Relaxed structures: SrAuAl2Ge

Hydrostatic pressure was applied to SrAuAl2Ge. The atoms and the lattice relaxed at each pressure.

SrAuAl2Ge (I4mm), relaxed in PBEsol (VASP):
{"group": "I4mm", "cell": {"a": 4.28, "c": 11.201}, "sites": [["Al", "4b", 0, 0.5, 0.2487], ["Au", "2a", 0, 0, 0.6266], ["Ge", "2a", 0, 0, 0.3943], ["Sr", "2a", 0, 0, 0.9943]]}

SrAuAl2Ge (I4mm), relaxed in mBEEF (VASP):
{"group": "I4mm", "cell": {"a": 4.305, "c": 11.2}, "sites": [["Al", "4b", 0, 0.5, 0.2487], ["Au", "2a", 0, 0, 0.6275], ["Ge", "2a", 0, 0, 0.3908], ["Sr", "2a", 0, 0, 0.9971]]}

SrAuAl2Ge (I4mm), at 0.5 GPa, relaxed in r2SCAN (VASP):
{"group": "I4mm", "cell": {"a": 4.289, "c": 11.27}, "sites": [["Al", "4b", 0, 0.5, 0.2483], ["Au", "2a", 0, 0, 0.6276], ["Ge", "2a", 0, 0, 0.3928], ["Sr", "2a", 0, 0, 0.9957]]}

SrAuAl2Ge (I4mm), at 0.5 GPa, relaxed in PBEsol (VASP):
{"group": "I4mm", "cell": {"a": 4.27, "c": 11.181}, "sites": [["Al", "4b", 0, 0.5, 0.2488], ["Au", "2a", 0, 0, 0.6264], ["Ge", "2a", 0, 0, 0.3944], ["Sr", "2a", 0, 0, 0.9943]]}

SrAuAl2Ge (I4mm), at 0.5 GPa, relaxed in mBEEF (VASP):
{"group": "I4mm", "cell": {"a": 4.295, "c": 11.182}, "sites": [["Al", "4b", 0, 0.5, 0.2488], ["Au", "2a", 0, 0, 0.6273], ["Ge", "2a", 0, 0, 0.3907], ["Sr", "2a", 0, 0, 0.9972]]}

SrAuAl2Ge (I4mm), at 1 GPa, relaxed in r2SCAN (VASP):
{"group": "I4mm", "cell": {"a": 4.28, "c": 11.249}, "sites": [["Al", "4b", 0, 0.5, 0.2485], ["Au", "2a", 0, 0, 0.6274], ["Ge", "2a", 0, 0, 0.3928], ["Sr", "2a", 0, 0, 0.9957]]}

SrAuAl2Ge (I4mm), at 1 GPa, relaxed in PBEsol (VASP):
{"group": "I4mm", "cell": {"a": 4.26, "c": 11.162}, "sites": [["Al", "4b", 0, 0.5, 0.249], ["Au", "2a", 0, 0, 0.6263], ["Ge", "2a", 0, 0, 0.3944], ["Sr", "2a", 0, 0, 0.9942]]}

SrAuAl2Ge (I4mm), at 1 GPa, relaxed in mBEEF (VASP):
{"group": "I4mm", "cell": {"a": 4.285, "c": 11.16}, "sites": [["Al", "4b", 0, 0.5, 0.2489], ["Au", "2a", 0, 0, 0.6271], ["Ge", "2a", 0, 0, 0.3908], ["Sr", "2a", 0, 0, 0.9971]]}

SrAuAl2Ge (I4mm), at 1.5 GPa, relaxed in r2SCAN (VASP):
{"group": "I4mm", "cell": {"a": 4.271, "c": 11.228}, "sites": [["Al", "4b", 0, 0.5, 0.2486], ["Au", "2a", 0, 0, 0.6272], ["Ge", "2a", 0, 0, 0.3929], ["Sr", "2a", 0, 0, 0.9956]]}

SrAuAl2Ge (I4mm), at 1.5 GPa, relaxed in PBEsol (VASP):
{"group": "I4mm", "cell": {"a": 4.251, "c": 11.143}, "sites": [["Al", "4b", 0, 0.5, 0.2491], ["Au", "2a", 0, 0, 0.6261], ["Ge", "2a", 0, 0, 0.3944], ["Sr", "2a", 0, 0, 0.9942]]}

SrAuAl2Ge (I4mm), at 1.5 GPa, relaxed in mBEEF (VASP):
{"group": "I4mm", "cell": {"a": 4.276, "c": 11.137}, "sites": [["Al", "4b", 0, 0.5, 0.249], ["Au", "2a", 0, 0, 0.627], ["Ge", "2a", 0, 0, 0.391], ["Sr", "2a", 0, 0, 0.9969]]}
